Relaxed structures from a DFT study of the reaction Mo(C6H6)* → Mo* + C6H6* on Mo(110) precovered with 4.5 CN per nm²

They can include metastable forms and reference structures, such as a clean host or a free molecule. Learned potentials proposed many of the starting structures, and made any amorphous part.

A slab (C5Mo64N5), relaxed in rev-vdW-DF2 with the first 32 atoms held:
74
Lattice="10.9074 0 0 -3.6358 10.2836 0 0 0 25" pbc="T T F"
Mo 0 0 6
Mo 2.727 0 6
Mo 5.454 0 6
Mo 8.181 0 6
Mo -0.909 2.571 6
Mo 1.818 2.571 6
Mo 4.545 2.571 6
Mo 7.272 2.571 6
Mo -1.818 5.142 6
Mo 0.909 5.142 6
Mo 3.636 5.142 6
Mo 6.363 5.142 6
Mo -2.727 7.713 6
Mo 0 7.713 6
Mo 2.727 7.713 6
Mo 5.454 7.713 6
Mo 0.909 1.285 8.226
Mo 3.636 1.285 8.226
Mo 6.363 1.285 8.226
Mo 9.089 1.285 8.226
Mo 0 3.856 8.226
Mo 2.727 3.856 8.226
Mo 5.454 3.856 8.226
Mo 8.181 3.856 8.226
Mo -0.909 6.427 8.226
Mo 1.818 6.427 8.226
Mo 4.545 6.427 8.226
Mo 7.272 6.427 8.226
Mo -1.818 8.998 8.226
Mo 0.909 8.998 8.226
Mo 3.636 8.998 8.226
Mo 6.363 8.998 8.226
Mo 8.181 0.002 10.375
Mo 9.979 2.531 10.446
Mo 4.53 2.583 10.406
Mo 0.903 5.142 10.386
Mo -2.714 7.704 10.407
Mo 2.759 7.744 10.431
Mo 2.726 -0.001 10.479
Mo 5.45 0.008 10.487
Mo 1.815 2.582 10.537
Mo 7.26 2.571 10.488
Mo -1.812 5.136 10.525
Mo 3.623 5.142 10.533
Mo 6.361 5.143 10.479
Mo 0.011 7.708 10.52
Mo 5.467 7.709 10.489
Mo -3.627 10.272 10.488
Mo 9.046 1.222 12.597
Mo 6.369 1.306 12.578
Mo 3.703 1.353 12.64
Mo 5.397 3.778 12.646
Mo 0.036 3.909 12.583
Mo 1.774 6.371 12.572
Mo 7.329 6.496 12.643
Mo 6.373 9.02 12.575
Mo 3.685 9.068 12.584
Mo 2.744 3.823 12.722
Mo -0.971 6.452 12.737
Mo -1.844 8.912 12.651
Mo 0.934 9.014 12.705
Mo 0.909 1.234 12.834
Mo 8.168 3.826 12.771
Mo 4.586 6.447 12.776
C 2.255 0.341 14.025
C -0.409 2.178 14.006
C 6.885 4.766 14.001
C 3.265 7.374 13.973
N 2.232 8.115 14.043
N 9.459 2.903 14.073
N 1.418 4.787 14.135
C 0.371 5.525 14.073
N 5.854 5.51 14.089
N -0.335 9.9 14.083
